Relaxed structures: Pm-3m RuAl(110) on I-43d Y2C3(110)

4 cells of RuAl(110) on 1 of Y2C3(110), with [1-1-2] along [1-1-1]; the film is strained by −2.4% and −2.4% in the plane and +1.9% along its normal. The learned potential PET-MAD placed the film on the substrate, for up to three pairs of terminations. DFT then relaxed up to 6 Å on each side of the interface, with the rest of the substrate held and the rest of the film rigid, and the same atoms of each slab alone.

The interface (24 Al, 24 C, 24 Ru and 16 Y atoms), relaxed in r2SCAN+rVV10:
88
Lattice="7.1192 0 0 -2.3731 6.7121 0 0 0 38.4" pbc="T T F"
C -0.204 6.051 7.189
Y 4.044 0.781 7.315
C -1.228 5.475 7.639
C 6.334 0.905 8.169
C -0.558 2.155 8.294
C 3.088 2.617 8.375
Y 3.842 5.229 8.916
Y 1.406 0.931 9.445
Y 0.207 4.308 9.406
C 2.651 3.109 9.5
C 1.629 6.524 9.45
Y 4.95 2.066 10.244
C 2.087 6.022 10.611
C -1.445 5.675 10.755
C 5.076 4.46 10.89
C 0.304 2.459 11.184
Y 2.578 3.734 11.833
C 0.958 1.819 12.143
Y 2.845 0 12.41
Y 6.404 0 12.41
C 4.538 1.825 12.666
Y -0.934 3.705 13.006
C 3.716 2.29 13.612
C 1.299 4.597 13.754
C 2.194 5.587 13.886
C -1.437 6.056 14.122
Y 1.402 1.94 14.732
C -2.094 6.529 15.218
Y 5.004 1.003 15.301
Y 3.842 4.382 15.263
C -0.939 3.147 15.489
Y 0.247 5.387 15.876
C -0.134 2.824 16.548
C 2.792 1.083 16.659
C 3.393 2.242 16.762
C 2.666 5.525 17.123
Y 0.112 0.247 17.732
Y 1.652 3.191 18.103
Y 5.145 3.456 18.106
C 2.987 5.324 18.384
Ru 3.368 4.983 20.211
Ru 0.974 1.627 20.443
Ru 0.945 6.675 20.531
Al 5.716 0.746 20.638
Ru 5.841 3.226 20.643
Al -1.38 5.779 20.613
Al 3.377 2.473 20.683
Al 1.024 4.177 20.795
Al 2.185 0.785 22.671
Ru 4.562 1.608 22.732
Al 4.572 4.127 22.707
Al 2.183 5.824 22.663
Ru 4.552 6.624 22.718
Al -0.156 2.436 22.765
Ru 2.217 3.312 22.773
Ru -0.195 4.991 22.761
Ru 3.375 4.974 24.847
Al 5.755 0.774 24.869
Ru 1.022 1.608 24.86
Al 3.396 2.453 24.887
Ru 5.756 3.293 24.866
Al 1.003 4.138 24.889
Al -1.375 5.808 24.885
Ru 1.002 6.655 24.853
Al 2.195 0.777 27.005
Ru 4.569 1.616 27.02
Al -0.178 2.455 27.005
Ru 2.196 3.294 27.02
Al 4.568 4.133 27.005
Ru -0.177 4.972 27.02
Al 2.195 5.811 27.005
Ru 4.569 6.65 27.02
Ru 1.008 1.613 29.129
Ru 5.754 3.291 29.129
Ru 3.381 4.969 29.129
Ru 1.008 6.647 29.129
Al 5.754 0.775 29.154
Al 3.381 2.453 29.154
Al 1.008 4.131 29.154
Al -1.365 5.809 29.154
Al 2.194 0.773 31.243
Al -0.179 2.451 31.243
Al 4.567 4.13 31.243
Al 2.194 5.808 31.243
Ru 4.568 1.611 31.275
Ru 2.195 3.289 31.275
Ru -0.178 4.967 31.275
Ru 4.568 6.645 31.275

The strained slab of Pm-3m RuAl(110) alone (24 Al and 24 Ru atoms), relaxed in r2SCAN+rVV10:
48
Lattice="7.1192 0 0 -2.3731 6.7121 0 0 0 24" pbc="T T F"
Al 5.833 0.719 6.675
Ru 1.087 1.558 6.651
Al 3.46 2.397 6.675
Ru 5.833 3.236 6.651
Al 1.087 4.075 6.675
Ru 3.46 4.914 6.651
Al -1.286 5.753 6.675
Ru 1.087 6.592 6.652
Al 2.274 0.719 8.787
Ru 4.647 1.558 8.797
Al -0.099 2.397 8.787
Ru 2.274 3.236 8.797
Al 4.647 4.075 8.787
Ru -0.099 4.914 8.797
Al 2.274 5.753 8.787
Ru 4.647 6.593 8.797
Al 5.834 0.72 10.928
Ru 1.087 1.559 10.918
Al 3.461 2.398 10.928
Ru 5.834 3.237 10.918
Al 1.088 4.076 10.928
Ru 3.461 4.915 10.918
Al -1.286 5.754 10.928
Ru 1.088 6.593 10.918
Al 2.274 0.721 13.06
Ru 4.648 1.56 13.075
Al -0.099 2.399 13.06
Ru 2.275 3.238 13.075
Al 4.647 4.077 13.06
Ru -0.098 4.916 13.075
Al 2.274 5.755 13.06
Ru 4.648 6.594 13.075
Al 5.833 0.719 15.209
Ru 1.087 1.557 15.184
Al 3.46 2.397 15.209
Ru 5.833 3.235 15.184
Al 1.087 4.075 15.209
Ru 3.46 4.913 15.184
Al -1.286 5.753 15.209
Ru 1.087 6.591 15.184
Al 2.273 0.717 17.298
Ru 4.647 1.555 17.33
Al -0.1 2.395 17.298
Ru 2.273 3.233 17.33
Al 4.646 4.073 17.298
Ru -0.1 4.911 17.33
Al 2.273 5.751 17.298
Ru 4.647 6.589 17.33

The interface (24 Al, 24 C, 24 Ru and 16 Y atoms), relaxed in r2SCAN+rVV10:
88
Lattice="7.1192 0 0 -2.3731 6.7121 0 0 0 38.4" pbc="T T F"
Y 0.083 4.449 7.619
Y 1.339 1.01 7.689
C 1.065 6.694 7.982
Y 4.994 1.957 8.298
C -1.828 5.644 8.5
C 1.925 5.902 8.585
C 4.89 4.399 8.695
C 0.376 2.728 9.096
Y 2.566 3.736 9.856
C 0.853 1.822 10.031
Y 4.049 6.638 10.435
Y 2.843 0.106 10.488
C 4.508 1.893 10.551
Y -0.946 3.665 11
C 3.726 2.292 11.596
C 2.184 5.555 11.77
C 1.444 4.449 11.924
C -1.387 6.011 12.074
Y 1.425 2.015 12.701
C -2.165 6.565 13.029
Y 4.923 1.054 13.285
Y 3.767 4.368 13.312
C -0.963 3.186 13.543
Y 0.181 5.332 13.898
C -0.237 2.543 14.501
C 3.243 2.376 14.683
C 2.609 1.239 14.934
C 2.348 5.647 14.978
Y 0.312 0.383 15.475
C 3.219 5.356 15.903
Y 5.302 3.138 16.13
Y 1.673 3.343 16.404
C -0.501 5.184 16.671
Y 3.742 0.365 17.216
C 6.095 1.073 17.583
C 0.111 1.734 17.68
C 3.625 2.791 17.842
Y 4.254 5.372 17.993
C -0.407 5.506 17.959
C 2.754 3.372 18.697
Ru 6.603 1.088 19.826
Ru -0.427 6.052 19.779
Ru 4.262 2.814 20.017
Ru 1.976 4.477 20.033
Al 1.831 1.865 20.197
Al -0.473 3.601 20.209
Al 4.278 0.27 20.306
Al 4.326 5.362 20.608
Al 5.481 1.933 22.228
Al 0.722 0.284 22.302
Ru 3.074 1.122 22.298
Ru 0.717 2.787 22.268
Al 3.083 3.625 22.273
Al 0.699 5.32 22.286
Ru 5.501 4.426 22.395
Ru 3.054 6.17 22.405
Ru 6.644 1.119 24.448
Ru 4.28 2.787 24.439
Ru 1.906 4.468 24.444
Al 4.253 0.287 24.497
Al 1.899 1.957 24.453
Al -0.445 3.621 24.494
Al 4.281 5.307 24.499
Ru -0.474 6.149 24.451
Al 0.716 0.276 26.599
Ru 3.09 1.115 26.615
Al 5.462 1.954 26.599
Ru 0.717 2.793 26.615
Al 3.089 3.632 26.599
Ru 5.463 4.471 26.615
Al 0.716 5.31 26.599
Ru 3.09 6.149 26.615
Al 4.275 0.275 28.749
Ru 6.648 1.113 28.724
Al 1.902 1.953 28.749
Ru 4.275 2.791 28.724
Al -0.471 3.631 28.749
Ru 1.902 4.469 28.724
Al 4.275 5.309 28.749
Ru -0.471 6.147 28.724
Al 0.715 0.273 30.838
Al 5.461 1.951 30.838
Al 3.088 3.629 30.838
Al 0.715 5.307 30.838
Ru 3.088 1.111 30.87
Ru 0.715 2.789 30.87
Ru 5.461 4.467 30.87
Ru 3.088 6.145 30.87

The interface (24 Al, 24 C, 24 Ru and 16 Y atoms), relaxed in r2SCAN+rVV10:
88
Lattice="7.1192 0 0 -2.3731 6.7121 0 0 0 38.4" pbc="T T F"
Y 1.27 3.128 7.101
C 0.027 5.132 7.312
Y 3.93 0.51 7.742
C -0.645 6.01 7.954
C -0.48 2.093 8.307
C 6.296 0.867 8.527
C 3.136 2.485 8.574
C 2.327 3.308 9.289
Y 3.783 5.298 9.299
Y 1.377 0.954 9.831
Y 0.253 4.392 9.858
C 1.558 6.521 9.99
Y 4.985 2.061 10.473
C -1.503 5.64 11.126
C 2.133 5.933 11.056
C 4.994 4.436 11.217
C 0.22 2.373 11.521
Y 2.583 3.714 12.168
C 0.978 1.825 12.469
Y 2.845 0 12.724
Y 6.404 0 12.724
C 4.427 1.849 12.798
Y -0.983 3.65 13.273
C 3.89 2.27 13.96
C 2.226 5.488 14.118
C -1.414 5.904 14.428
C 1.521 4.43 14.486
Y 1.381 2.009 15.042
C -2.253 6.614 15.139
Y 3.901 4.275 15.504
Y 5.021 0.763 15.733
C -1.111 3.18 16.231
C 2.939 1.806 16.984
C -0.398 2.372 16.978
C 2.866 0.524 17.119
C 3.247 5.469 17.573
Y 0.769 4.758 17.657
Y 0.454 0.392 18.137
Y 4.546 3.104 18.419
C 2.936 5.06 18.791
Ru 2.31 4.271 20.407
Ru -0.218 5.932 20.441
Al -0.097 3.493 20.645
Al 4.514 0.043 20.661
Ru -0.267 1.016 20.694
Al 2.199 1.738 20.656
Al 4.606 5.174 20.776
Ru 4.648 2.54 20.892
Al 1.025 0.071 22.75
Al 1.005 5.118 22.706
Ru 3.374 0.91 22.797
Ru 1.036 2.614 22.778
Ru -1.348 4.264 22.808
Ru 3.371 5.947 22.801
Al 5.797 1.731 22.948
Al 3.361 3.457 22.866
Al 4.572 0.075 24.95
Al 2.199 1.756 24.943
Ru 2.182 4.281 24.939
Al 4.568 5.099 24.944
Ru -0.172 5.942 24.909
Ru -0.148 0.891 24.963
Ru 4.565 2.592 24.97
Al -0.171 3.42 24.952
Al 1.013 0.071 27.083
Ru 3.387 0.91 27.099
Al 5.759 1.749 27.083
Ru 1.014 2.588 27.099
Al 3.386 3.427 27.083
Ru -1.359 4.266 27.099
Al 1.013 5.105 27.083
Ru 3.387 5.944 27.099
Al 4.572 0.069 29.233
Ru -0.174 0.907 29.208
Al 2.199 1.747 29.233
Ru 4.572 2.585 29.208
Al -0.174 3.425 29.233
Ru 2.199 4.263 29.208
Al 4.572 5.103 29.233
Ru -0.174 5.941 29.208
Al 1.012 0.068 31.322
Al 5.758 1.746 31.322
Al 3.385 3.424 31.322
Al 1.012 5.102 31.322
Ru 3.385 0.905 31.354
Ru 1.012 2.583 31.354
Ru -1.361 4.261 31.354
Ru 3.385 5.94 31.354
